Relaxed point defects in LaCu2Al3 (P6/mmm)

Each is one defect in a periodic cell, named by the atoms that it adds and removes. Nearby atoms may have rearranged, and its site needn't be the most stable one. Unless it was free, the lattice is the bulk crystal's, which may come from another functional.

One interstitial H atom (Al18Cu12HLa6), relaxed in r2SCAN with the lattice free:
37
Lattice="0 0 -8.1891 -0.0303 -9.4815 0 -8.1657 4.7145 0" pbc="T T T"
Cu -2.761 -7.899 -8.181
Cu -5.465 -6.34 -8.171
La -8.189 -4.751 -8.162
La -2.737 -4.737 -8.162
Cu -5.462 -3.149 -8.181
Cu -0.012 -3.141 -8.172
Cu -8.165 -1.586 -8.171
Cu -2.675 -1.604 -8.165
La -5.432 -0.012 -8.181
Al -4.105 -7.115 -6.123
Al -1.38 -7.106 -6.123
Al -5.458 -4.741 -6.123
Al -6.813 -2.377 -6.123
Al -4.082 -2.376 -6.123
Al -1.353 -2.367 -6.123
Al -8.176 -0.018 -6.123
Al -2.71 0.001 -6.123
Al -6.798 2.367 -6.123
Cu -2.761 -7.899 -4.066
Cu -5.465 -6.34 -4.076
La -8.189 -4.751 -4.085
La -2.737 -4.737 -4.085
Cu -5.462 -3.149 -4.066
Cu -0.012 -3.141 -4.075
Cu -8.165 -1.586 -4.076
Cu -2.675 -1.604 -4.082
La -5.432 -0.012 -4.066
Al -4.097 -7.082 -2.029
Al -1.38 -7.077 -2.029
Al -5.483 -4.755 -2.029
Al -6.838 -2.4 -2.029
Al -4.087 -2.415 -2.029
Al -1.364 -2.361 -2.029
H -4.432 -0.589 -2.029
Al -8.164 -0.012 -2.029
Al -2.678 0.024 -2.029
Al -6.798 2.354 -2.029
